Relaxed structures from a DFT study of Al(C2H5)Cl adsorbed on Al-terminated γ-TiAl(110)

They can include metastable forms and reference structures, such as a clean host or a free molecule. Learned potentials proposed many of the starting structures, and made any amorphous part.

A slab (Al49C2ClH5Ti36), relaxed in rev-vdW-DF2 with the first 48 atoms held:
93
Lattice="12.1905 0 0 -4.0635 11.2331 0 0 0 27.5" pbc="T T F"
Al 0 1.404 6
Al 4.064 1.404 6
Al 8.127 1.404 6
Al 0 4.212 6
Al 4.064 4.212 6
Al 8.127 4.212 6
Al 0 7.021 6
Al 4.064 7.021 6
Al 8.127 7.021 6
Al 0 9.829 6
Al 4.064 9.829 6
Al 8.127 9.829 6
Ti 2.032 0 7.404
Ti 6.095 0 7.404
Ti 10.159 0 7.404
Ti 2.032 2.808 7.404
Ti 6.095 2.808 7.404
Ti 10.159 2.808 7.404
Ti -2.032 5.617 7.404
Ti 2.032 5.617 7.404
Ti 6.095 5.617 7.404
Ti -2.032 8.425 7.404
Ti 2.032 8.425 7.404
Ti 6.095 8.425 7.404
Al 0 1.404 8.808
Al 4.064 1.404 8.808
Al 8.127 1.404 8.808
Al 0 4.212 8.808
Al 4.064 4.212 8.808
Al 8.127 4.212 8.808
Al 0 7.021 8.808
Al 4.064 7.021 8.808
Al 8.127 7.021 8.808
Al 0 9.829 8.808
Al 4.064 9.829 8.808
Al 8.127 9.829 8.808
Ti 2.032 0 10.212
Ti 6.095 0 10.212
Ti 10.159 0 10.212
Ti 2.032 2.808 10.212
Ti 6.095 2.808 10.212
Ti 10.159 2.808 10.212
Ti -2.032 5.617 10.212
Ti 2.032 5.617 10.212
Ti 6.095 5.617 10.212
Ti -2.032 8.425 10.212
Ti 2.032 8.425 10.212
Ti 6.095 8.425 10.212
Al 0.004 1.417 11.637
Al 4.068 1.397 11.617
Al 8.126 1.399 11.633
Al 4.072 4.228 11.623
Al 8.122 4.21 11.634
Al -0.006 7.002 11.643
Al 4.066 7.03 11.635
Al 8.129 7.027 11.63
Al -0.003 9.813 11.629
Al 4.064 9.832 11.638
Al 8.132 9.842 11.638
Al -0.01 4.202 11.656
Ti 2.065 0.003 13.036
Ti 2.117 2.817 13.04
Ti 6.064 2.811 13.012
Ti 6.109 5.634 13.04
Ti -2.033 8.405 13.045
Ti 2.022 8.412 13.048
Ti 6.105 8.456 13.043
Ti 2.001 11.215 13.038
Ti 10.171 0.026 13.065
Ti 10.096 2.806 13.096
Ti 2.054 5.608 13.064
Ti 10.119 5.586 13.079
Al 0.088 1.412 14.323
Al 8.033 1.38 14.347
Al 4.082 1.399 14.368
Al 0.053 4.189 14.364
Al 4.108 4.228 14.377
Al -0.004 6.992 14.374
Al 4.082 7.035 14.362
Al 8.109 7.046 14.354
Al -0.004 9.808 14.364
Al 4.047 9.834 14.36
Al 8.15 9.852 14.363
Al 7.984 4.23 14.505
Al 10.098 2.756 15.753
Cl 8.386 4.134 16.821
H 11.598 1.262 17.22
C 10.94 2.124 17.438
H 0.379 3.592 17.559
H 10.134 1.733 18.084
C -0.462 3.219 18.171
H -1.098 4.085 18.411
H -0.033 2.855 19.118

A slab (Al49C2ClH5Ti36), relaxed in rev-vdW-DF2 with the first 48 atoms held:
93
Lattice="12.1905 0 0 -4.0635 11.2331 0 0 0 27.5" pbc="T T F"
Al 0 1.404 6
Al 4.064 1.404 6
Al 8.127 1.404 6
Al 0 4.212 6
Al 4.064 4.212 6
Al 8.127 4.212 6
Al 0 7.021 6
Al 4.064 7.021 6
Al 8.127 7.021 6
Al 0 9.829 6
Al 4.064 9.829 6
Al 8.127 9.829 6
Ti 2.032 0 7.404
Ti 6.095 0 7.404
Ti 10.159 0 7.404
Ti 2.032 2.808 7.404
Ti 6.095 2.808 7.404
Ti 10.159 2.808 7.404
Ti -2.032 5.617 7.404
Ti 2.032 5.617 7.404
Ti 6.095 5.617 7.404
Ti -2.032 8.425 7.404
Ti 2.032 8.425 7.404
Ti 6.095 8.425 7.404
Al 0 1.404 8.808
Al 4.064 1.404 8.808
Al 8.127 1.404 8.808
Al 0 4.212 8.808
Al 4.064 4.212 8.808
Al 8.127 4.212 8.808
Al 0 7.021 8.808
Al 4.064 7.021 8.808
Al 8.127 7.021 8.808
Al 0 9.829 8.808
Al 4.064 9.829 8.808
Al 8.127 9.829 8.808
Ti 2.032 0 10.212
Ti 6.095 0 10.212
Ti 10.159 0 10.212
Ti 2.032 2.808 10.212
Ti 6.095 2.808 10.212
Ti 10.159 2.808 10.212
Ti -2.032 5.617 10.212
Ti 2.032 5.617 10.212
Ti 6.095 5.617 10.212
Ti -2.032 8.425 10.212
Ti 2.032 8.425 10.212
Ti 6.095 8.425 10.212
Al 0.003 1.42 11.629
Al 4.059 1.391 11.639
Al 8.126 1.401 11.638
Al 0.006 4.231 11.643
Al 4.062 4.206 11.63
Al 8.124 4.204 11.635
Al 4.069 7.023 11.634
Al 8.119 7.005 11.623
Al -0.004 9.816 11.637
Al 4.064 9.833 11.632
Al 8.123 9.836 11.617
Al 0.01 7.031 11.658
Ti 10.188 0.017 13.037
Ti 2.033 2.828 13.045
Ti 6.086 2.777 13.043
Ti 10.168 2.821 13.048
Ti 6.082 5.599 13.04
Ti -2.118 8.416 13.041
Ti 6.127 8.422 13.011
Ti -2.065 11.23 13.037
Ti 2.072 5.645 13.079
Ti 10.136 5.626 13.065
Ti 2.095 8.426 13.095
Ti 2.019 11.205 13.065
Al -0.086 9.821 14.324
Al 4.155 9.85 14.343
Al 0.004 1.425 14.364
Al 4.041 1.381 14.366
Al 8.143 1.398 14.359
Al 0.004 4.24 14.373
Al 4.082 4.187 14.356
Al 8.109 4.197 14.362
Al -0.056 7.044 14.368
Al 8.082 7.005 14.376
Al 8.108 9.834 14.368
Al 4.205 7.005 14.505
Al 2.077 8.46 15.753
Cl 3.806 7.115 16.824
H 0.353 9.688 17.239
H 2.394 11.2 17.279
C 1.361 9.271 17.422
C 2.284 10.362 17.987
H 1.223 8.46 18.159
H 3.293 9.971 18.195
H 1.896 10.781 18.93

A slab (Al49C2ClH5Ti36), relaxed in rev-vdW-DF2 with the first 48 atoms held:
93
Lattice="12.1905 0 0 -4.0635 11.2331 0 0 0 27.5" pbc="T T F"
Al 0 1.404 6
Al 4.064 1.404 6
Al 8.127 1.404 6
Al 0 4.212 6
Al 4.064 4.212 6
Al 8.127 4.212 6
Al 0 7.021 6
Al 4.064 7.021 6
Al 8.127 7.021 6
Al 0 9.829 6
Al 4.064 9.829 6
Al 8.127 9.829 6
Ti 2.032 0 7.404
Ti 6.095 0 7.404
Ti 10.159 0 7.404
Ti 2.032 2.808 7.404
Ti 6.095 2.808 7.404
Ti 10.159 2.808 7.404
Ti -2.032 5.617 7.404
Ti 2.032 5.617 7.404
Ti 6.095 5.617 7.404
Ti -2.032 8.425 7.404
Ti 2.032 8.425 7.404
Ti 6.095 8.425 7.404
Al 0 1.404 8.808
Al 4.064 1.404 8.808
Al 8.127 1.404 8.808
Al 0 4.212 8.808
Al 4.064 4.212 8.808
Al 8.127 4.212 8.808
Al 0 7.021 8.808
Al 4.064 7.021 8.808
Al 8.127 7.021 8.808
Al 0 9.829 8.808
Al 4.064 9.829 8.808
Al 8.127 9.829 8.808
Ti 2.032 0 10.212
Ti 6.095 0 10.212
Ti 10.159 0 10.212
Ti 2.032 2.808 10.212
Ti 6.095 2.808 10.212
Ti 10.159 2.808 10.212
Ti -2.032 5.617 10.212
Ti 2.032 5.617 10.212
Ti 6.095 5.617 10.212
Ti -2.032 8.425 10.212
Ti 2.032 8.425 10.212
Ti 6.095 8.425 10.212
Al 0.006 1.423 11.643
Al 4.062 1.398 11.63
Al 8.124 1.396 11.635
Al 4.069 4.215 11.635
Al 8.119 4.197 11.623
Al -0.004 7.008 11.636
Al 4.064 7.025 11.632
Al 8.123 7.028 11.617
Al -0.004 9.816 11.639
Al 4.063 9.826 11.638
Al 8.13 9.845 11.629
Al 0.01 4.223 11.658
Ti 2.033 0.02 13.045
Ti 10.168 0.013 13.048
Ti 6.081 2.792 13.041
Ti 6.127 5.613 13.012
Ti 10.074 5.609 13.04
Ti -2.065 8.423 13.036
Ti 6.125 8.442 13.037
Ti 2.023 11.203 13.043
Ti 2.072 2.837 13.078
Ti 10.137 2.818 13.065
Ti 2.094 5.619 13.095
Ti 2.02 8.398 13.065
Al -0.088 7.015 14.323
Al 4.156 7.043 14.342
Al 0.004 1.431 14.373
Al 4.081 1.379 14.356
Al 8.109 1.39 14.363
Al -0.055 4.236 14.37
Al 8.083 4.197 14.376
Al 8.108 7.027 14.368
Al -0.022 9.806 14.366
Al 4.081 9.823 14.359
Al 8.13 9.85 14.364
Al 4.202 4.198 14.505
Al 2.076 5.667 15.753
Cl 3.791 4.307 16.823
H 0.371 6.927 17.234
H 2.434 8.409 17.267
C 1.372 6.496 17.418
C 2.311 7.576 17.979
H 1.223 5.69 18.158
H 3.313 7.171 18.189
H 1.927 8.005 18.919

A slab (Al49C2ClH5Ti36), relaxed in rev-vdW-DF2 with the first 48 atoms held:
93
Lattice="12.1905 0 0 -4.0635 11.2331 0 0 0 27.5" pbc="T T F"
Al 0 1.404 6
Al 4.064 1.404 6
Al 8.127 1.404 6
Al 0 4.212 6
Al 4.064 4.212 6
Al 8.127 4.212 6
Al 0 7.021 6
Al 4.064 7.021 6
Al 8.127 7.021 6
Al 0 9.829 6
Al 4.064 9.829 6
Al 8.127 9.829 6
Ti 2.032 0 7.404
Ti 6.095 0 7.404
Ti 10.159 0 7.404
Ti 2.032 2.808 7.404
Ti 6.095 2.808 7.404
Ti 10.159 2.808 7.404
Ti -2.032 5.617 7.404
Ti 2.032 5.617 7.404
Ti 6.095 5.617 7.404
Ti -2.032 8.425 7.404
Ti 2.032 8.425 7.404
Ti 6.095 8.425 7.404
Al 0 1.404 8.808
Al 4.064 1.404 8.808
Al 8.127 1.404 8.808
Al 0 4.212 8.808
Al 4.064 4.212 8.808
Al 8.127 4.212 8.808
Al 0 7.021 8.808
Al 4.064 7.021 8.808
Al 8.127 7.021 8.808
Al 0 9.829 8.808
Al 4.064 9.829 8.808
Al 8.127 9.829 8.808
Ti 2.032 0 10.212
Ti 6.095 0 10.212
Ti 10.159 0 10.212
Ti 2.032 2.808 10.212
Ti 6.095 2.808 10.212
Ti 10.159 2.808 10.212
Ti -2.032 5.617 10.212
Ti 2.032 5.617 10.212
Ti 6.095 5.617 10.212
Ti -2.032 8.425 10.212
Ti 2.032 8.425 10.212
Ti 6.095 8.425 10.212
Al 0.001 1.409 11.633
Al 4.059 1.412 11.617
Al 8.123 1.391 11.637
Al 0 4.209 11.638
Al 4.066 4.228 11.629
Al 8.123 4.199 11.638
Al -0.003 7.012 11.635
Al 4.07 7.04 11.643
Al 8.126 7.015 11.63
Al -0.008 9.813 11.623
Al 8.132 9.832 11.634
Al 4.073 9.839 11.656
Ti 2.063 2.826 13.038
Ti 6.062 2.805 13.036
Ti 2.042 5.63 13.048
Ti 6.096 5.636 13.044
Ti 10.149 5.586 13.043
Ti -2.045 8.408 13.04
Ti -2 11.23 13.012
Ti 1.947 11.224 13.04
Ti 10.222 0.002 13.095
Ti 10.146 2.782 13.065
Ti 2.01 8.434 13.065
Ti 6.135 8.455 13.079
Al 0.094 1.428 14.347
Al 8.04 1.396 14.323
Al 4.045 1.409 14.368
Al 0.017 4.207 14.36
Al 4.068 4.234 14.364
Al 8.104 4.189 14.363
Al -0.018 7.006 14.362
Al 4.068 7.049 14.374
Al 8.145 6.995 14.354
Al -0.044 9.813 14.377
Al 4.011 9.853 14.365
Al 8.269 9.811 14.504
Al 10.221 0.053 15.753
Cl 7.867 9.905 16.821
H 8.726 1.556 17.215
C 9.387 0.697 17.438
H 3.698 10.46 17.583
H 10.196 1.096 18.075
C 4.54 10.841 18.186
H 5.18 9.98 18.434
H 4.115 11.215 19.131

A slab (Al49C2ClH5Ti36), relaxed in rev-vdW-DF2 with the first 48 atoms held:
93
Lattice="12.1905 0 0 -4.0635 11.2331 0 0 0 27.5" pbc="T T F"
Al 0 1.404 6
Al 4.064 1.404 6
Al 8.127 1.404 6
Al 0 4.212 6
Al 4.064 4.212 6
Al 8.127 4.212 6
Al 0 7.021 6
Al 4.064 7.021 6
Al 8.127 7.021 6
Al 0 9.829 6
Al 4.064 9.829 6
Al 8.127 9.829 6
Ti 2.032 0 7.404
Ti 6.095 0 7.404
Ti 10.159 0 7.404
Ti 2.032 2.808 7.404
Ti 6.095 2.808 7.404
Ti 10.159 2.808 7.404
Ti -2.032 5.617 7.404
Ti 2.032 5.617 7.404
Ti 6.095 5.617 7.404
Ti -2.032 8.425 7.404
Ti 2.032 8.425 7.404
Ti 6.095 8.425 7.404
Al 0 1.404 8.808
Al 4.064 1.404 8.808
Al 8.127 1.404 8.808
Al 0 4.212 8.808
Al 4.064 4.212 8.808
Al 8.127 4.212 8.808
Al 0 7.021 8.808
Al 4.064 7.021 8.808
Al 8.127 7.021 8.808
Al 0 9.829 8.808
Al 4.064 9.829 8.808
Al 8.127 9.829 8.808
Ti 2.032 0 10.212
Ti 6.095 0 10.212
Ti 10.159 0 10.212
Ti 2.032 2.808 10.212
Ti 6.095 2.808 10.212
Ti 10.159 2.808 10.212
Ti -2.032 5.617 10.212
Ti 2.032 5.617 10.212
Ti 6.095 5.617 10.212
Ti -2.032 8.425 10.212
Ti 2.032 8.425 10.212
Ti 6.095 8.425 10.212
Al 0.004 1.389 11.621
Al 4.063 1.409 11.637
Al 0.006 4.22 11.616
Al 4.066 4.216 11.637
Al 8.124 4.198 11.636
Al 0.004 7.03 11.627
Al 4.067 7.023 11.641
Al 8.122 7.009 11.635
Al 0.004 9.83 11.627
Al 4.062 9.841 11.645
Al 8.122 9.82 11.632
Al 8.119 1.413 11.659
Ti 1.996 2.808 13.009
Ti 10.242 2.799 13.037
Ti -2.003 5.61 13.029
Ti 2.011 5.633 13.038
Ti -2.039 8.415 13.029
Ti 2.036 8.446 13.048
Ti -2.029 11.221 13.033
Ti 6.069 0.029 13.083
Ti 10.178 0.003 13.063
Ti 6.038 2.81 13.113
Ti 6.102 5.595 13.071
Ti 6.098 8.413 13.056
Al 8.212 4.204 14.319
Al -0.023 9.809 14.343
Al 0.041 1.391 14.375
Al 8.19 1.421 14.374
Al 0.018 4.22 14.366
Al 3.974 4.234 14.352
Al -0.001 7.03 14.356
Al 4.049 7.021 14.368
Al 8.147 7.004 14.355
Al 4.068 9.844 14.379
Al 8.141 9.818 14.363
Al 3.91 1.384 14.5
Al 6.027 2.806 15.776
Cl 4.253 1.425 16.804
H 8.747 4.052 17.09
H 7.558 5.37 17.164
C 6.702 3.391 17.555
C 7.844 4.407 17.618
H 6.984 2.46 18.08
H 5.817 3.772 18.096
H 8.153 4.619 18.655
